Relaxed structures: In4S4TeSe

Shear strain was applied to In4S4TeSe between [010] and [001]. The strain is the decrease of the right angle between them, in hundredths of a radian. Indices refer to the conventional cell of the ordered crystal (Imm2). Only the atoms relaxed in the strained cells.

In4S4TeSe (Imm2), relaxed in rMS-RPBEl (VASP):
{"group": "Imm2", "cell": {"a": 7.57, "b": 7.761, "c": 11.484}, "sites": [["In", "4c", 0.2316, 0, 0.0025], ["In", "4d", 0, 0.2732, 0.7514], ["S", "4c", 0.2414, 0.5, 0.7202], ["S", "4d", 0, 0.2358, 0.9687], ["Se", "2b", 0, 0.5, 0.3685], ["Te", "2a", 0, 0, 0.6003]]}

In4S4TeSe (Imm2), +1.5% shear strain between [010] and [001], relaxed in r2SCAN (our DFT code):
{"group": "Cm", "cell": {"a": 13.478, "b": 7.428, "c": 7.601, "beta": 123.47}, "sites": [["In", "2a", 0.2481, 0, 0.5198], ["In", "2a", 0.2486, 0, 0.9776], ["In", "4b", 0.497, 0.268, 0.9978], ["S", "2a", 0.0284, 0, 0.27], ["S", "2a", 0.029, 0, 0.7884], ["S", "4b", 0.2768, 0.2461, 0.7769], ["Se", "2a", 0.1365, 0.5, 0.1362], ["Te", "2a", 0.4073, 0, 0.4043]]}

In4S4TeSe (Imm2), +1.5% shear strain between [010] and [001], relaxed in PBEsol (our DFT code):
{"group": "Cm", "cell": {"a": 13.347, "b": 7.36, "c": 7.511, "beta": 123.38}, "sites": [["In", "2a", 0.2486, 0, 0.5189], ["In", "2a", 0.2486, 0, 0.9783], ["In", "4b", 0.4967, 0.2675, 0.9978], ["S", "2a", 0.0271, 0, 0.2723], ["S", "2a", 0.0276, 0, 0.784], ["S", "4b", 0.2752, 0.2491, 0.775], ["Se", "2a", 0.139, 0.5, 0.1392], ["Te", "2a", 0.411, 0, 0.4072]]}

In4S4TeSe (Imm2), +1.5% shear strain between [010] and [001], relaxed in rMS-RPBEl (VASP):
{"group": "Cm", "cell": {"a": 13.764, "b": 7.569, "c": 7.763, "beta": 123.47}, "sites": [["In", "2a", 0.2483, 0, 0.5211], ["In", "2a", 0.2489, 0, 0.9754], ["In", "4b", 0.4975, 0.2684, 0.998], ["S", "2a", 0.031, 0, 0.2673], ["S", "2a", 0.0317, 0, 0.7964], ["S", "4b", 0.2797, 0.2414, 0.7794], ["Se", "2a", 0.1315, 0.5, 0.1342], ["Te", "2a", 0.3998, 0, 0.3965]]}

In4S4TeSe (Imm2), +1.5% shear strain between [010] and [001], relaxed in LDA (CP2K):
{"group": "Cm", "cell": {"a": 13.103, "b": 7.26, "c": 7.397, "beta": 123.5}, "sites": [["In", "2a", 0.2486, 0, 0.5185], ["In", "2a", 0.2489, 0, 0.9795], ["In", "4b", 0.4968, 0.2672, 0.9978], ["S", "2a", 0.0242, 0, 0.2731], ["S", "2a", 0.0248, 0, 0.7773], ["S", "4b", 0.2723, 0.2525, 0.7724], ["Se", "2a", 0.1441, 0.5, 0.1434], ["Te", "2a", 0.4169, 0, 0.4134]]}

In4S4TeSe (Imm2), +3% shear strain between [010] and [001], relaxed in r2SCAN (our DFT code):
{"group": "Cm", "cell": {"a": 13.384, "b": 7.428, "c": 7.602, "beta": 122.87}, "sites": [["In", "2a", 0.2479, 0, 0.52], ["In", "2a", 0.2488, 0, 0.9781], ["In", "4b", 0.497, 0.268, 0.9986], ["S", "2a", 0.0281, 0, 0.2703], ["S", "2a", 0.0292, 0, 0.7892], ["S", "4b", 0.2769, 0.2461, 0.7771], ["Se", "2a", 0.1366, 0.5, 0.1355], ["Te", "2a", 0.4073, 0, 0.4012]]}

In4S4TeSe (Imm2), +3% shear strain between [010] and [001], relaxed in PBEsol (our DFT code):
{"group": "Cm", "cell": {"a": 13.254, "b": 7.36, "c": 7.512, "beta": 122.79}, "sites": [["In", "2a", 0.2485, 0, 0.519], ["In", "2a", 0.2487, 0, 0.9783], ["In", "4b", 0.4967, 0.2675, 0.999], ["S", "2a", 0.0269, 0, 0.2729], ["S", "2a", 0.0277, 0, 0.785], ["S", "4b", 0.2752, 0.2491, 0.7749], ["Se", "2a", 0.139, 0.5, 0.1393], ["Te", "2a", 0.411, 0, 0.4035]]}

In4S4TeSe (Imm2), +3% shear strain between [010] and [001], relaxed in rMS-RPBEl (VASP):
{"group": "Cm", "cell": {"a": 13.667, "b": 7.569, "c": 7.763, "beta": 122.88}, "sites": [["In", "2a", 0.2483, 0, 0.5203], ["In", "2a", 0.249, 0, 0.975], ["In", "4b", 0.4974, 0.2685, 0.9993], ["S", "2a", 0.0307, 0, 0.2681], ["S", "2a", 0.0319, 0, 0.7977], ["S", "4b", 0.2797, 0.2413, 0.7789], ["Se", "2a", 0.1313, 0.5, 0.1355], ["Te", "2a", 0.3999, 0, 0.3928]]}

In4S4TeSe (Imm2), +3% shear strain between [010] and [001], relaxed in LDA (CP2K):
{"group": "Cm", "cell": {"a": 13.011, "b": 7.26, "c": 7.397, "beta": 122.91}, "sites": [["In", "2a", 0.2484, 0, 0.5187], ["In", "2a", 0.249, 0, 0.9799], ["In", "4b", 0.4968, 0.2671, 0.9987], ["S", "2a", 0.0238, 0, 0.2734], ["S", "2a", 0.0251, 0, 0.7783], ["S", "4b", 0.2723, 0.2525, 0.7726], ["Se", "2a", 0.1441, 0.5, 0.1428], ["Te", "2a", 0.4169, 0, 0.41]]}

In4S4TeSe (Imm2), +4.5% shear strain between [010] and [001], relaxed in r2SCAN (our DFT code):
{"group": "Cm", "cell": {"a": 13.29, "b": 7.428, "c": 7.603, "beta": 122.28}, "sites": [["In", "2a", 0.2477, 0, 0.5201], ["In", "2a", 0.249, 0, 0.9786], ["In", "4b", 0.497, 0.268, 0.9994], ["S", "2a", 0.0278, 0, 0.2705], ["S", "2a", 0.0295, 0, 0.79], ["S", "4b", 0.2769, 0.2461, 0.7772], ["Se", "2a", 0.1366, 0.5, 0.135], ["Te", "2a", 0.4073, 0, 0.3982]]}

In4S4TeSe (Imm2), +4.5% shear strain between [010] and [001], relaxed in PBEsol (our DFT code):
{"group": "Cm", "cell": {"a": 13.161, "b": 7.36, "c": 7.513, "beta": 122.19}, "sites": [["In", "2a", 0.2485, 0, 0.5189], ["In", "2a", 0.2487, 0, 0.9782], ["In", "4b", 0.4967, 0.2675, 0.0001], ["S", "2a", 0.0266, 0, 0.2735], ["S", "2a", 0.0279, 0, 0.786], ["S", "4b", 0.2752, 0.2491, 0.7748], ["Se", "2a", 0.1391, 0.5, 0.1397], ["Te", "2a", 0.411, 0, 0.3996]]}

In4S4TeSe (Imm2), +4.5% shear strain between [010] and [001], relaxed in rMS-RPBEl (VASP):
{"group": "Cm", "cell": {"a": 13.571, "b": 7.569, "c": 7.765, "beta": 122.28}, "sites": [["In", "2a", 0.2475, 0, 0.974], ["In", "2a", 0.2482, 0, 0.5199], ["In", "4b", 0.498, 0.2685, 0.0021], ["S", "2a", 0.0305, 0, 0.2693], ["S", "2a", 0.0311, 0, 0.7978], ["S", "4b", 0.2803, 0.2409, 0.7791], ["Se", "2a", 0.1322, 0.5, 0.1343], ["Te", "2a", 0.3994, 0, 0.3879]]}

In4S4TeSe (Imm2), +4.5% shear strain between [010] and [001], relaxed in LDA (CP2K):
{"group": "Cm", "cell": {"a": 12.92, "b": 7.26, "c": 7.398, "beta": 122.32}, "sites": [["In", "2a", 0.2483, 0, 0.5188], ["In", "2a", 0.2491, 0, 0.9803], ["In", "4b", 0.4968, 0.2671, 0.9996], ["S", "2a", 0.0235, 0, 0.2737], ["S", "2a", 0.0253, 0, 0.7792], ["S", "4b", 0.2724, 0.2525, 0.7727], ["Se", "2a", 0.1442, 0.5, 0.1423], ["Te", "2a", 0.4169, 0, 0.4066]]}
